Relaxed surfaces of Ti2Be2Ga (Cmmm)

Miller indices refer to the conventional cell with roughly a = 3.7 Å, b = 11.9 Å, c = 2.9 Å. A slab's termination, or an adsorbate's site, needn't be the most stable one. Unless it was free, the lattice is the bulk crystal's, which may come from another functional.

A (010) slab with Ga3Ti2 beyond the crystal's formula (2 Be, 4 Ga and 4 Ti atoms), relaxed in r2SCAN:
10
Lattice="2.9346 0 0 0 3.6987 0 0 0 25.4408" pbc="T T F"
Ga 1.467 0 7.008
Ti 0 1.849 8.284
Ga 1.467 0 9.793
Ti 0 1.849 11.267
Be 1.467 0 12.178
Be 1.467 1.849 13.263
Ti 0 0 14.174
Ga 1.467 1.849 15.648
Ti 0 0 17.157
Ga 1.467 1.849 18.433

A (010) slab with Ga beyond the crystal's formula (4 Be, 3 Ga and 4 Ti atoms), relaxed in r2SCAN:
11
Lattice="2.9346 0 0 0 3.6987 0 0 0 26.5351" pbc="T T F"
Ga 1.467 1.849 7.424
Ti 0 0 8.79
Be 1.467 1.849 9.789
Be 1.467 0 10.847
Ti 0 1.849 11.769
Ga 1.467 0 13.268
Ti 0 1.849 14.766
Be 1.467 0 15.689
Be 1.467 1.849 16.746
Ti 0 0 17.745
Ga 1.467 1.849 19.111

A (010) slab (8 Be, 4 Ga and 8 Ti atoms), relaxed in r2SCAN:
20
Lattice="2.9346 0 0 0 7.3975 0 0 0 26.5351" pbc="T T F"
Ga 1.467 5.548 7.465
Ti 0 0.056 8.809
Ti 0 3.643 8.809
Be 1.467 1.849 9.763
Be 1.467 5.548 9.769
Be 1.467 3.703 10.842
Be 1.467 7.393 10.842
Ti 0 1.849 11.779
Ti 0 5.548 11.777
Ga 1.467 0.001 13.268
Ga 1.467 3.698 13.268
Ti 0 1.849 14.756
Ti 0 5.548 14.758
Be 1.467 3.703 15.693
Be 1.467 7.393 15.693
Be 1.467 1.849 16.772
Be 1.467 5.548 16.766
Ti 0 0.056 17.726
Ti 0 3.643 17.726
Ga 1.467 5.548 19.07
